Relaxed structures from a DFT study of 3-hexyne adsorbed on TiN(111), with a full layer of O in the places of the next N

They can include metastable forms and reference structures, such as a clean host or a free molecule. Learned potentials proposed many of the starting structures, and made any amorphous part.

A slab (C6H10N57O38Ti76), relaxed in r2SCAN+rVV10 with the first 76 atoms held:
187
Lattice="13.0203 0 0 -6.5102 11.2759 0 0 0 33" pbc="T T F"
O 1.713 0.198 5
O 6.853 0.791 5
O 11.992 1.385 5
O 4.112 1.978 5
O 9.251 2.572 5
O 1.371 3.165 5
O 6.51 3.759 5
O -1.371 4.352 5
O 3.769 4.946 5
O 8.909 5.539 5
O 1.028 6.133 5
O 6.168 6.726 5
O -1.713 7.319 5
O 3.426 7.913 5
O -4.454 8.506 5
O 0.685 9.1 5
O 5.825 9.693 5
O -2.056 10.287 5
O 3.084 10.88 5
Ti 3.426 0.396 5.95
Ti 8.566 0.989 5.95
Ti 0.685 1.583 5.95
Ti 5.825 2.176 5.95
Ti 10.964 2.769 5.95
Ti 3.084 3.363 5.95
Ti 8.223 3.957 5.95
Ti 0.343 4.55 5.95
Ti 5.482 5.143 5.95
Ti -2.398 5.737 5.95
Ti 2.741 6.33 5.95
Ti 7.881 6.924 5.95
Ti 0 7.517 5.95
Ti 5.14 8.111 5.95
Ti -2.741 8.704 5.95
Ti 2.398 9.298 5.95
Ti -5.482 9.891 5.95
Ti -0.343 10.485 5.95
Ti 4.797 11.078 5.95
N 0 0 7.17
N 5.14 0.594 7.17
N 10.279 1.187 7.17
N 2.398 1.78 7.17
N 7.538 2.374 7.17
N -0.343 2.967 7.17
N 4.797 3.561 7.17
N 9.937 4.154 7.17
N 2.056 4.748 7.17
N 7.195 5.341 7.17
N -0.685 5.935 7.17
N 4.454 6.528 7.17
N -3.426 7.122 7.17
N 1.713 7.715 7.17
N 6.853 8.309 7.17
N -1.028 8.902 7.17
N 4.112 9.495 7.17
N -3.769 10.089 7.17
N 1.371 10.682 7.17
Ti 1.713 0.198 8.389
Ti 6.853 0.791 8.389
Ti 11.992 1.385 8.389
Ti 4.112 1.978 8.389
Ti 9.251 2.572 8.389
Ti 1.371 3.165 8.389
Ti 6.51 3.759 8.389
Ti -1.371 4.352 8.389
Ti 3.769 4.946 8.389
Ti 8.909 5.539 8.389
Ti 1.028 6.133 8.389
Ti 6.168 6.726 8.389
Ti -1.713 7.319 8.389
Ti 3.426 7.913 8.389
Ti -4.454 8.506 8.389
Ti 0.685 9.1 8.389
Ti 5.825 9.693 8.389
Ti -2.056 10.287 8.389
Ti 3.084 10.88 8.389
N 3.417 0.399 9.61
N 8.55 0.986 9.597
N 0.685 1.581 9.608
N 5.824 2.176 9.606
N 10.973 2.769 9.611
N 3.08 3.355 9.612
N 8.229 3.954 9.61
N 0.344 4.54 9.61
N 5.479 5.139 9.61
N -2.398 5.734 9.607
N 2.748 6.347 9.597
N 7.88 6.929 9.611
N -0.002 7.51 9.611
N 5.142 8.112 9.606
N -2.73 8.69 9.598
N 2.407 9.3 9.611
N -5.486 9.898 9.612
N -0.347 10.49 9.611
N 4.806 11.084 9.61
Ti 5.11 0.604 10.819
Ti 10.239 1.184 10.785
Ti 7.531 2.371 10.816
Ti 4.786 3.548 10.827
Ti 9.951 4.149 10.828
Ti 2.073 4.785 10.782
Ti 7.196 5.34 10.793
Ti -0.679 5.907 10.816
Ti 4.46 6.537 10.812
Ti -3.419 7.113 10.818
Ti 1.71 7.723 10.811
Ti 6.85 8.325 10.83
Ti -1.02 8.903 10.813
Ti 4.136 9.515 10.82
Ti -3.744 10.053 10.782
Ti 1.368 10.675 10.814
Ti 0.015 0.039 10.876
Ti 2.357 1.773 10.872
Ti -0.316 2.932 10.874
N 1.743 0.152 12.014
N 11.943 1.376 12.016
N 1.393 3.214 12.012
N 6.845 0.79 12.059
N 4.12 1.978 12.052
N 9.247 2.56 12.052
N 6.509 3.759 12.058
N -1.372 4.357 12.052
N 3.764 4.955 12.05
N 8.909 5.535 12.058
N 1.039 6.134 12.052
N 6.17 6.724 12.058
N -1.709 7.312 12.059
N 3.431 7.917 12.058
N -4.442 8.507 12.054
N 0.686 9.099 12.061
N 5.824 9.687 12.055
N -2.059 10.274 12.051
N 3.076 10.887 12.054
Ti 3.397 0.392 13.206
Ti 10.987 2.74 13.206
Ti 3.049 3.351 13.207
Ti 0.363 4.517 13.212
Ti -5.47 9.92 13.216
Ti 4.816 11.106 13.212
Ti 8.608 0.995 13.329
Ti 5.799 2.166 13.339
Ti 8.235 3.955 13.291
Ti 5.485 5.131 13.296
Ti -2.375 5.709 13.335
Ti 2.732 6.291 13.336
Ti 7.878 6.92 13.296
Ti -0.007 7.509 13.297
Ti 5.153 8.138 13.339
Ti -2.767 8.73 13.333
Ti 2.407 9.293 13.3
Ti -0.34 10.491 13.296
O 5.139 0.591 14.23
O 7.531 2.366 14.227
O 4.801 3.56 14.223
O 9.937 4.153 14.226
O 2.056 4.741 14.24
O 7.195 5.339 14.227
O -0.685 5.935 14.227
O 4.453 6.532 14.223
O -3.418 7.117 14.225
O 1.717 7.71 14.224
O 6.855 8.298 14.22
O -1.032 8.899 14.226
O 4.106 9.489 14.222
O -3.769 10.098 14.25
O 1.371 10.684 14.226
O 10.287 1.189 14.252
O 2.418 1.785 14.357
O -0.348 2.984 14.36
O 6.496 11.24 14.376
Ti 0.684 1.57 14.831
H 11.181 1.863 16.428
H 3.761 2.52 16.403
H 2.902 0.141 16.494
H -0.985 4.247 16.469
C 1.31 1.371 17.107
C 0.156 1.781 17.101
C 2.669 0.861 17.286
C 3.732 1.961 17.337
C -1.226 2.237 17.257
C -1.356 3.758 17.368
H 4.711 1.506 17.485
H 10.613 4.019 17.483
H 2.657 0.288 18.22
H 11.409 1.744 18.157
H 3.536 2.654 18.155
H -0.801 4.134 18.227

A slab (C6H10N57O38Ti76), relaxed in r2SCAN+rVV10 with the first 76 atoms held:
187
Lattice="13.0203 0 0 -6.5102 11.2759 0 0 0 33" pbc="T T F"
O 1.713 0.198 5
O 6.853 0.791 5
O 11.992 1.385 5
O 4.112 1.978 5
O 9.251 2.572 5
O 1.371 3.165 5
O 6.51 3.759 5
O -1.371 4.352 5
O 3.769 4.946 5
O 8.909 5.539 5
O 1.028 6.133 5
O 6.168 6.726 5
O -1.713 7.319 5
O 3.426 7.913 5
O -4.454 8.506 5
O 0.685 9.1 5
O 5.825 9.693 5
O -2.056 10.287 5
O 3.084 10.88 5
Ti 3.426 0.396 5.95
Ti 8.566 0.989 5.95
Ti 0.685 1.583 5.95
Ti 5.825 2.176 5.95
Ti 10.964 2.769 5.95
Ti 3.084 3.363 5.95
Ti 8.223 3.957 5.95
Ti 0.343 4.55 5.95
Ti 5.482 5.143 5.95
Ti -2.398 5.737 5.95
Ti 2.741 6.33 5.95
Ti 7.881 6.924 5.95
Ti 0 7.517 5.95
Ti 5.14 8.111 5.95
Ti -2.741 8.704 5.95
Ti 2.398 9.298 5.95
Ti -5.482 9.891 5.95
Ti -0.343 10.485 5.95
Ti 4.797 11.078 5.95
N 0 0 7.17
N 5.14 0.594 7.17
N 10.279 1.187 7.17
N 2.398 1.78 7.17
N 7.538 2.374 7.17
N -0.343 2.967 7.17
N 4.797 3.561 7.17
N 9.937 4.154 7.17
N 2.056 4.748 7.17
N 7.195 5.341 7.17
N -0.685 5.935 7.17
N 4.454 6.528 7.17
N -3.426 7.122 7.17
N 1.713 7.715 7.17
N 6.853 8.309 7.17
N -1.028 8.902 7.17
N 4.112 9.495 7.17
N -3.769 10.089 7.17
N 1.371 10.682 7.17
Ti 1.713 0.198 8.389
Ti 6.853 0.791 8.389
Ti 11.992 1.385 8.389
Ti 4.112 1.978 8.389
Ti 9.251 2.572 8.389
Ti 1.371 3.165 8.389
Ti 6.51 3.759 8.389
Ti -1.371 4.352 8.389
Ti 3.769 4.946 8.389
Ti 8.909 5.539 8.389
Ti 1.028 6.133 8.389
Ti 6.168 6.726 8.389
Ti -1.713 7.319 8.389
Ti 3.426 7.913 8.389
Ti -4.454 8.506 8.389
Ti 0.685 9.1 8.389
Ti 5.825 9.693 8.389
Ti -2.056 10.287 8.389
Ti 3.084 10.88 8.389
N 3.417 0.399 9.61
N 8.55 0.986 9.597
N 0.685 1.582 9.608
N 5.824 2.177 9.606
N 10.973 2.769 9.611
N 3.079 3.355 9.612
N 8.229 3.954 9.611
N 0.344 4.54 9.609
N 5.478 5.139 9.61
N -2.397 5.733 9.608
N 2.748 6.346 9.597
N 7.879 6.928 9.611
N -0.001 7.51 9.611
N 5.141 8.111 9.606
N -2.73 8.69 9.597
N 2.406 9.299 9.611
N -5.487 9.898 9.612
N -0.347 10.491 9.612
N 4.806 11.084 9.61
Ti 5.111 0.604 10.818
Ti 10.239 1.183 10.784
Ti 7.529 2.371 10.816
Ti 4.783 3.548 10.829
Ti 9.95 4.148 10.829
Ti 2.073 4.785 10.784
Ti 7.195 5.339 10.793
Ti -0.677 5.906 10.818
Ti 4.46 6.535 10.817
Ti -3.419 7.112 10.814
Ti 1.71 7.721 10.814
Ti 6.848 8.323 10.827
Ti -1.019 8.901 10.81
Ti 4.137 9.514 10.819
Ti -3.745 10.052 10.781
Ti 1.369 10.674 10.814
Ti 0.016 0.04 10.874
Ti 2.357 1.774 10.873
Ti -0.316 2.933 10.875
N 1.746 0.151 12.011
N 11.942 1.381 12.016
N 1.39 3.212 12.016
N 6.845 0.79 12.059
N 4.119 1.975 12.053
N 9.247 2.56 12.054
N 6.508 3.759 12.059
N -1.372 4.356 12.055
N 3.763 4.954 12.052
N 8.908 5.536 12.058
N 1.039 6.133 12.054
N 6.17 6.724 12.059
N -1.71 7.313 12.057
N 3.431 7.918 12.059
N -4.441 8.505 12.05
N 0.686 9.1 12.061
N 5.825 9.684 12.052
N -2.059 10.274 12.051
N 3.076 10.887 12.052
Ti 3.392 0.395 13.211
Ti 10.99 2.738 13.215
Ti 3.051 3.354 13.205
Ti 0.364 4.521 13.215
Ti -5.471 9.921 13.21
Ti 4.815 11.105 13.203
Ti 8.609 0.997 13.33
Ti 5.796 2.168 13.338
Ti 8.231 3.956 13.295
Ti 5.482 5.133 13.296
Ti -2.374 5.71 13.339
Ti 2.731 6.291 13.328
Ti 7.874 6.922 13.292
Ti -0.001 7.511 13.294
Ti 5.15 8.136 13.336
Ti -2.765 8.731 13.34
Ti 2.412 9.292 13.299
Ti -0.337 10.492 13.298
O 5.141 0.59 14.226
O 7.531 2.366 14.225
O 4.798 3.559 14.228
O 9.931 4.156 14.219
O 7.195 5.339 14.227
O -0.685 5.94 14.222
O 4.454 6.533 14.227
O -3.418 7.119 14.222
O 1.718 7.712 14.226
O 6.854 8.303 14.224
O -1.034 8.9 14.223
O 4.113 9.494 14.231
O -3.772 10.091 14.239
O 1.372 10.684 14.226
O 10.289 1.181 14.252
O 2.057 4.737 14.25
O 2.417 1.773 14.36
O -0.364 2.996 14.374
O 6.509 11.253 14.357
Ti 0.678 1.588 14.83
H 3.849 1.597 16.447
H 6.378 9.761 16.416
H 11.33 0.481 16.468
H 2.283 3.587 16.452
C 0.192 1.175 17.102
C 1.155 1.932 17.102
C 12.053 0.3 17.272
C 2.279 2.855 17.267
C 5.904 10.091 17.34
C 3.635 2.153 17.358
H 4.417 2.9 17.487
H 4.994 9.507 17.476
H 11.56 0.624 18.196
H 3.661 1.465 18.203
H 2.072 3.426 18.18
H 6.58 9.892 18.171

A slab (C6H10N57O38Ti76), relaxed in r2SCAN+rVV10 with the first 76 atoms held:
187
Lattice="13.0203 0 0 -6.5102 11.2759 0 0 0 33" pbc="T T F"
O 1.713 0.198 5
O 6.853 0.791 5
O 11.992 1.385 5
O 4.112 1.978 5
O 9.251 2.572 5
O 1.371 3.165 5
O 6.51 3.759 5
O -1.371 4.352 5
O 3.769 4.946 5
O 8.909 5.539 5
O 1.028 6.133 5
O 6.168 6.726 5
O -1.713 7.319 5
O 3.426 7.913 5
O -4.454 8.506 5
O 0.685 9.1 5
O 5.825 9.693 5
O -2.056 10.287 5
O 3.084 10.88 5
Ti 3.426 0.396 5.95
Ti 8.566 0.989 5.95
Ti 0.685 1.583 5.95
Ti 5.825 2.176 5.95
Ti 10.964 2.769 5.95
Ti 3.084 3.363 5.95
Ti 8.223 3.957 5.95
Ti 0.343 4.55 5.95
Ti 5.482 5.143 5.95
Ti -2.398 5.737 5.95
Ti 2.741 6.33 5.95
Ti 7.881 6.924 5.95
Ti 0 7.517 5.95
Ti 5.14 8.111 5.95
Ti -2.741 8.704 5.95
Ti 2.398 9.298 5.95
Ti -5.482 9.891 5.95
Ti -0.343 10.485 5.95
Ti 4.797 11.078 5.95
N 0 0 7.17
N 5.14 0.594 7.17
N 10.279 1.187 7.17
N 2.398 1.78 7.17
N 7.538 2.374 7.17
N -0.343 2.967 7.17
N 4.797 3.561 7.17
N 9.937 4.154 7.17
N 2.056 4.748 7.17
N 7.195 5.341 7.17
N -0.685 5.935 7.17
N 4.454 6.528 7.17
N -3.426 7.122 7.17
N 1.713 7.715 7.17
N 6.853 8.309 7.17
N -1.028 8.902 7.17
N 4.112 9.495 7.17
N -3.769 10.089 7.17
N 1.371 10.682 7.17
Ti 1.713 0.198 8.389
Ti 6.853 0.791 8.389
Ti 11.992 1.385 8.389
Ti 4.112 1.978 8.389
Ti 9.251 2.572 8.389
Ti 1.371 3.165 8.389
Ti 6.51 3.759 8.389
Ti -1.371 4.352 8.389
Ti 3.769 4.946 8.389
Ti 8.909 5.539 8.389
Ti 1.028 6.133 8.389
Ti 6.168 6.726 8.389
Ti -1.713 7.319 8.389
Ti 3.426 7.913 8.389
Ti -4.454 8.506 8.389
Ti 0.685 9.1 8.389
Ti 5.825 9.693 8.389
Ti -2.056 10.287 8.389
Ti 3.084 10.88 8.389
N 3.417 0.399 9.61
N 8.55 0.986 9.598
N 0.686 1.582 9.608
N 5.823 2.176 9.607
N 10.973 2.769 9.612
N 3.079 3.355 9.613
N 8.228 3.954 9.611
N 0.344 4.539 9.61
N 5.478 5.138 9.611
N -2.398 5.734 9.607
N 2.748 6.346 9.598
N 7.879 6.928 9.611
N -0.002 7.511 9.611
N 5.141 8.111 9.606
N -2.73 8.69 9.597
N 2.407 9.3 9.611
N -5.486 9.898 9.612
N -0.348 10.491 9.612
N 4.806 11.085 9.61
Ti 5.108 0.604 10.822
Ti 10.238 1.185 10.784
Ti 7.529 2.371 10.814
Ti 4.783 3.548 10.832
Ti 9.95 4.15 10.827
Ti 2.073 4.785 10.783
Ti 7.195 5.34 10.793
Ti -0.679 5.908 10.814
Ti 4.46 6.537 10.814
Ti -3.421 7.113 10.818
Ti 1.709 7.722 10.813
Ti 6.849 8.325 10.829
Ti -1.02 8.903 10.811
Ti 4.136 9.514 10.819
Ti -3.744 10.053 10.782
Ti 1.368 10.675 10.812
Ti 0.016 0.039 10.875
Ti 2.357 1.774 10.874
Ti -0.315 2.932 10.873
N 1.746 0.154 12.014
N 11.941 1.377 12.014
N 1.395 3.211 12.015
N 6.846 0.791 12.059
N 4.117 1.977 12.057
N 9.246 2.559 12.052
N 6.509 3.759 12.059
N -1.375 4.358 12.05
N 3.763 4.953 12.054
N 8.909 5.535 12.058
N 1.04 6.134 12.05
N 6.17 6.724 12.058
N -1.709 7.312 12.057
N 3.43 7.917 12.058
N -4.442 8.506 12.051
N 0.687 9.099 12.06
N 5.823 9.687 12.053
N -2.059 10.275 12.052
N 3.076 10.887 12.054
Ti 3.396 0.393 13.211
Ti 10.989 2.739 13.209
Ti 3.046 3.348 13.217
Ti 0.363 4.521 13.205
Ti -5.468 9.915 13.207
Ti 4.82 11.107 13.211
Ti 8.61 0.995 13.337
Ti 5.797 2.166 13.345
Ti 8.235 3.957 13.29
Ti 5.485 5.133 13.301
Ti -2.376 5.712 13.334
Ti 2.734 6.288 13.333
Ti 7.879 6.921 13.292
Ti -0.005 7.509 13.294
Ti 5.154 8.138 13.333
Ti -2.764 8.73 13.328
Ti 2.412 9.29 13.303
Ti -0.339 10.487 13.295
O 5.143 0.587 14.224
O 10.287 1.19 14.246
O 7.533 2.365 14.224
O 4.804 3.562 14.221
O 9.939 4.155 14.227
O 2.048 4.743 14.245
O 7.195 5.339 14.228
O -0.686 5.935 14.226
O 4.454 6.533 14.224
O -3.418 7.118 14.226
O 1.716 7.71 14.225
O 6.855 8.302 14.223
O -1.031 8.898 14.225
O 4.109 9.49 14.224
O -3.772 10.091 14.249
O 1.373 10.685 14.224
O 2.422 1.78 14.384
O -0.352 2.984 14.356
O 6.504 11.248 14.367
Ti 0.681 1.577 14.839
H -4.268 11.055 16.302
H 0.459 4.738 16.386
H -1.597 3.26 16.608
H 6.589 9.779 16.564
C 0.802 1.117 17.096
C 0.063 2.092 17.13
C -4.895 11.178 17.194
C -0.035 4.577 17.343
C -0.798 3.249 17.354
H -5.087 9.051 17.44
C 7.277 9.92 17.396
H -0.734 5.397 17.5
H 2.315 0.053 18.023
H 0.719 4.598 18.131
H -1.278 3.088 18.326
H 6.704 9.98 18.321

A slab (C6H10N57O38Ti76), relaxed in r2SCAN+rVV10 with the first 76 atoms held:
187
Lattice="13.0203 0 0 -6.5102 11.2759 0 0 0 33" pbc="T T F"
O 1.713 0.198 5
O 6.853 0.791 5
O 11.992 1.385 5
O 4.112 1.978 5
O 9.251 2.572 5
O 1.371 3.165 5
O 6.51 3.759 5
O -1.371 4.352 5
O 3.769 4.946 5
O 8.909 5.539 5
O 1.028 6.133 5
O 6.168 6.726 5
O -1.713 7.319 5
O 3.426 7.913 5
O -4.454 8.506 5
O 0.685 9.1 5
O 5.825 9.693 5
O -2.056 10.287 5
O 3.084 10.88 5
Ti 3.426 0.396 5.95
Ti 8.566 0.989 5.95
Ti 0.685 1.583 5.95
Ti 5.825 2.176 5.95
Ti 10.964 2.769 5.95
Ti 3.084 3.363 5.95
Ti 8.223 3.957 5.95
Ti 0.343 4.55 5.95
Ti 5.482 5.143 5.95
Ti -2.398 5.737 5.95
Ti 2.741 6.33 5.95
Ti 7.881 6.924 5.95
Ti 0 7.517 5.95
Ti 5.14 8.111 5.95
Ti -2.741 8.704 5.95
Ti 2.398 9.298 5.95
Ti -5.482 9.891 5.95
Ti -0.343 10.485 5.95
Ti 4.797 11.078 5.95
N 0 0 7.17
N 5.14 0.594 7.17
N 10.279 1.187 7.17
N 2.398 1.78 7.17
N 7.538 2.374 7.17
N -0.343 2.967 7.17
N 4.797 3.561 7.17
N 9.937 4.154 7.17
N 2.056 4.748 7.17
N 7.195 5.341 7.17
N -0.685 5.935 7.17
N 4.454 6.528 7.17
N -3.426 7.122 7.17
N 1.713 7.715 7.17
N 6.853 8.309 7.17
N -1.028 8.902 7.17
N 4.112 9.495 7.17
N -3.769 10.089 7.17
N 1.371 10.682 7.17
Ti 1.713 0.198 8.389
Ti 6.853 0.791 8.389
Ti 11.992 1.385 8.389
Ti 4.112 1.978 8.389
Ti 9.251 2.572 8.389
Ti 1.371 3.165 8.389
Ti 6.51 3.759 8.389
Ti -1.371 4.352 8.389
Ti 3.769 4.946 8.389
Ti 8.909 5.539 8.389
Ti 1.028 6.133 8.389
Ti 6.168 6.726 8.389
Ti -1.713 7.319 8.389
Ti 3.426 7.913 8.389
Ti -4.454 8.506 8.389
Ti 0.685 9.1 8.389
Ti 5.825 9.693 8.389
Ti -2.056 10.287 8.389
Ti 3.084 10.88 8.389
N 3.427 0.395 9.607
N 8.566 0.988 9.606
N 0.686 1.581 9.607
N 5.825 2.175 9.607
N 10.964 2.769 9.606
N 3.084 3.363 9.606
N 8.223 3.955 9.607
N 0.342 4.55 9.606
N 5.483 5.143 9.606
N -2.398 5.735 9.606
N 2.741 6.33 9.607
N 7.881 6.923 9.607
N 0.001 7.516 9.606
N 5.14 8.11 9.607
N -2.741 8.704 9.607
N 2.398 9.297 9.606
N -5.482 9.891 9.607
N -0.343 10.484 9.607
N 4.796 11.077 9.606
Ti 5.139 0.592 10.814
Ti 10.28 1.186 10.813
Ti 2.399 1.78 10.812
Ti 7.538 2.371 10.814
Ti -0.343 2.966 10.811
Ti 4.798 3.561 10.811
Ti 9.936 4.153 10.812
Ti 2.055 4.746 10.812
Ti 7.195 5.339 10.813
Ti -0.686 5.935 10.814
Ti 4.455 6.527 10.813
Ti -3.426 7.118 10.811
Ti 1.714 7.715 10.815
Ti 6.854 8.308 10.812
Ti -1.026 8.899 10.81
Ti 4.111 9.493 10.812
Ti -3.769 10.089 10.814
Ti 1.371 10.682 10.814
Ti 6.508 11.274 10.812
N 1.716 0.194 12.057
N 6.854 0.79 12.056
N 11.992 1.383 12.053
N 4.112 1.974 12.057
N 9.251 2.569 12.056
N 1.37 3.165 12.053
N 6.51 3.756 12.056
N -1.37 4.35 12.055
N 3.77 4.944 12.055
N 8.91 5.536 12.055
N 1.029 6.13 12.056
N 6.168 6.724 12.055
N -1.712 7.317 12.055
N 3.427 7.911 12.056
N -4.456 8.505 12.054
N 0.686 9.097 12.056
N 5.828 9.691 12.056
N -2.056 10.287 12.055
N 3.084 10.878 12.056
Ti 3.428 0.395 13.319
Ti 8.569 0.984 13.3
Ti 0.689 1.58 13.285
Ti 5.83 2.172 13.296
Ti 10.969 2.765 13.296
Ti 3.09 3.361 13.293
Ti 8.229 3.951 13.298
Ti 0.348 4.545 13.3
Ti 5.487 5.139 13.302
Ti -2.394 5.732 13.297
Ti 2.746 6.327 13.297
Ti 7.886 6.919 13.295
Ti 0.004 7.514 13.299
Ti 5.143 8.107 13.295
Ti -2.732 8.695 13.288
Ti 2.403 9.293 13.299
Ti -5.481 9.889 13.311
Ti -0.336 10.479 13.289
Ti 4.798 11.073 13.296
O 5.138 0.588 14.225
O 10.281 1.185 14.225
O 2.397 1.783 14.216
O 7.539 2.371 14.225
O -0.343 2.965 14.223
O 4.797 3.559 14.223
O 9.938 4.151 14.224
O 2.057 4.745 14.223
O 7.196 5.339 14.223
O -0.685 5.931 14.225
O 4.456 6.524 14.223
O -3.426 7.117 14.22
O 1.714 7.712 14.225
O 6.857 8.306 14.224
O -1.029 8.899 14.226
O 4.113 9.493 14.223
O -3.765 10.082 14.215
O 1.371 10.68 14.224
O 6.508 11.273 14.219
H -2.05 10.394 16.346
H 0.01 1.383 16.411
H 1.713 3.262 16.443
H -3.785 8.541 16.499
C 1.777 0.632 17.241
C -2.659 10.242 17.243
C -3.776 11.173 17.233
C 0.657 1.558 17.278
C 1.094 3.026 17.308
H 0.222 3.683 17.296
H -2.248 8.111 17.263
C -3.109 8.78 17.32
H -2.005 10.472 18.091
H 0.04 1.34 18.157
H 1.677 3.236 18.204
H -3.637 8.588 18.254

A slab (C6H10N57O38Ti76), relaxed in rev-vdW-DF2 with the first 76 atoms held:
187
Lattice="13.0385 0 0 -6.5193 11.2917 0 0 0 33.0462" pbc="T T F"
O 1.715 0.198 5.007
O 6.863 0.792 5.007
O 12.009 1.387 5.007
O 4.118 1.981 5.007
O 9.264 2.576 5.007
O 1.373 3.169 5.007
O 6.519 3.764 5.007
O -1.373 4.358 5.007
O 3.774 4.953 5.007
O 8.921 5.547 5.007
O 1.029 6.142 5.007
O 6.177 6.735 5.007
O -1.715 7.329 5.007
O 3.431 7.924 5.007
O -4.46 8.518 5.007
O 0.686 9.113 5.007
O 5.833 9.707 5.007
O -2.059 10.301 5.007
O 3.088 10.895 5.007
Ti 3.431 0.397 5.958
Ti 8.578 0.99 5.958
Ti 0.686 1.585 5.958
Ti 5.833 2.179 5.958
Ti 10.979 2.773 5.958
Ti 3.088 3.368 5.958
Ti 8.234 3.962 5.958
Ti 0.344 4.556 5.958
Ti 5.49 5.15 5.958
Ti -2.401 5.745 5.958
Ti 2.745 6.339 5.958
Ti 7.892 6.934 5.958
Ti 0 7.527 5.958
Ti 5.147 8.122 5.958
Ti -2.745 8.716 5.958
Ti 2.401 9.311 5.958
Ti -5.49 9.905 5.958
Ti -0.344 10.5 5.958
Ti 4.804 11.094 5.958
N 0 0 7.18
N 5.147 0.595 7.18
N 10.293 1.189 7.18
N 2.401 1.782 7.18
N 7.549 2.377 7.18
N -0.344 2.971 7.18
N 4.804 3.566 7.18
N 9.951 4.16 7.18
N 2.059 4.755 7.18
N 7.205 5.348 7.18
N -0.686 5.943 7.18
N 4.46 6.537 7.18
N -3.431 7.132 7.18
N 1.715 7.726 7.18
N 6.863 8.321 7.18
N -1.029 8.915 7.18
N 4.118 9.508 7.18
N -3.774 10.103 7.18
N 1.373 10.697 7.18
Ti 1.715 0.198 8.401
Ti 6.863 0.792 8.401
Ti 12.009 1.387 8.401
Ti 4.118 1.981 8.401
Ti 9.264 2.576 8.401
Ti 1.373 3.169 8.401
Ti 6.519 3.764 8.401
Ti -1.373 4.358 8.401
Ti 3.774 4.953 8.401
Ti 8.921 5.547 8.401
Ti 1.029 6.142 8.401
Ti 6.177 6.735 8.401
Ti -1.715 7.329 8.401
Ti 3.431 7.924 8.401
Ti -4.46 8.518 8.401
Ti 0.686 9.113 8.401
Ti 5.833 9.707 8.401
Ti -2.059 10.301 8.401
Ti 3.088 10.895 8.401
N 3.422 0.4 9.623
N 8.562 0.988 9.611
N 0.686 1.584 9.621
N 5.832 2.18 9.62
N 10.988 2.773 9.624
N 3.083 3.36 9.624
N 8.239 3.961 9.624
N 0.344 4.546 9.622
N 5.487 5.147 9.623
N -2.401 5.742 9.621
N 2.752 6.355 9.61
N 7.89 6.937 9.624
N -0.001 7.521 9.624
N 5.148 8.123 9.62
N -2.734 8.702 9.611
N 2.409 9.311 9.624
N -5.494 9.912 9.625
N -0.347 10.505 9.624
N 4.812 11.099 9.622
Ti 5.122 0.603 10.833
Ti 10.255 1.185 10.8
Ti 7.541 2.375 10.833
Ti 4.792 3.555 10.842
Ti 9.963 4.154 10.842
Ti 2.075 4.79 10.8
Ti 7.205 5.348 10.812
Ti -0.679 5.918 10.834
Ti 4.465 6.544 10.834
Ti -3.424 7.123 10.831
Ti 1.713 7.73 10.83
Ti 6.859 8.333 10.842
Ti -1.022 8.915 10.827
Ti 4.139 9.526 10.835
Ti -3.752 10.068 10.797
Ti 1.372 10.691 10.83
Ti 0.015 0.037 10.885
Ti 2.363 1.778 10.884
Ti -0.319 2.94 10.885
N 1.745 0.156 12.028
N 11.964 1.383 12.033
N 1.39 3.213 12.033
N 6.856 0.791 12.074
N 4.124 1.978 12.066
N 9.261 2.565 12.068
N 6.517 3.765 12.073
N -1.374 4.361 12.069
N 3.77 4.96 12.066
N 8.921 5.544 12.073
N 1.04 6.142 12.068
N 6.178 6.735 12.074
N -1.713 7.324 12.073
N 3.435 7.928 12.075
N -4.449 8.518 12.066
N 0.687 9.113 12.075
N 5.833 9.7 12.067
N -2.061 10.29 12.066
N 3.081 10.902 12.067
Ti 3.398 0.391 13.227
Ti 11.001 2.741 13.231
Ti 3.056 3.363 13.221
Ti 0.367 4.529 13.232
Ti -5.476 9.934 13.23
Ti 4.818 11.122 13.221
Ti 8.616 0.997 13.342
Ti 5.805 2.173 13.35
Ti 8.243 3.962 13.314
Ti 5.489 5.139 13.315
Ti 2.736 6.305 13.342
Ti 7.884 6.934 13.312
Ti -0.003 7.521 13.314
Ti 2.416 9.305 13.318
Ti -0.34 10.509 13.319
Ti -2.38 5.719 13.354
Ti 5.158 8.146 13.35
Ti -2.767 8.74 13.351
O 9.947 4.16 14.247
O -0.685 5.946 14.249
O -3.424 7.129 14.249
O 5.147 0.592 14.253
O 10.304 1.184 14.276
O 7.542 2.37 14.252
O 4.803 3.563 14.255
O 2.06 4.742 14.275
O 7.205 5.347 14.255
O 4.46 6.541 14.254
O 1.719 7.723 14.254
O 6.863 8.317 14.252
O -1.034 8.913 14.251
O 4.119 9.509 14.257
O -3.777 10.107 14.265
O 1.374 10.699 14.254
O 2.422 1.778 14.384
O -0.365 3 14.397
O 6.518 11.271 14.387
Ti 0.682 1.593 14.867
H 11.308 0.662 16.513
H 3.899 1.477 16.478
H 2.439 3.565 16.537
H 6.238 9.856 16.516
C 0.201 1.254 17.148
C 1.214 1.955 17.15
C 12.022 0.454 17.329
C 2.393 2.807 17.338
C 3.711 2.023 17.411
C 5.771 10.238 17.432
H 4.541 2.726 17.563
H 4.819 9.709 17.571
H 11.54 0.831 18.25
H 3.696 1.306 18.243
H 2.219 3.368 18.274
H 6.429 10.013 18.283
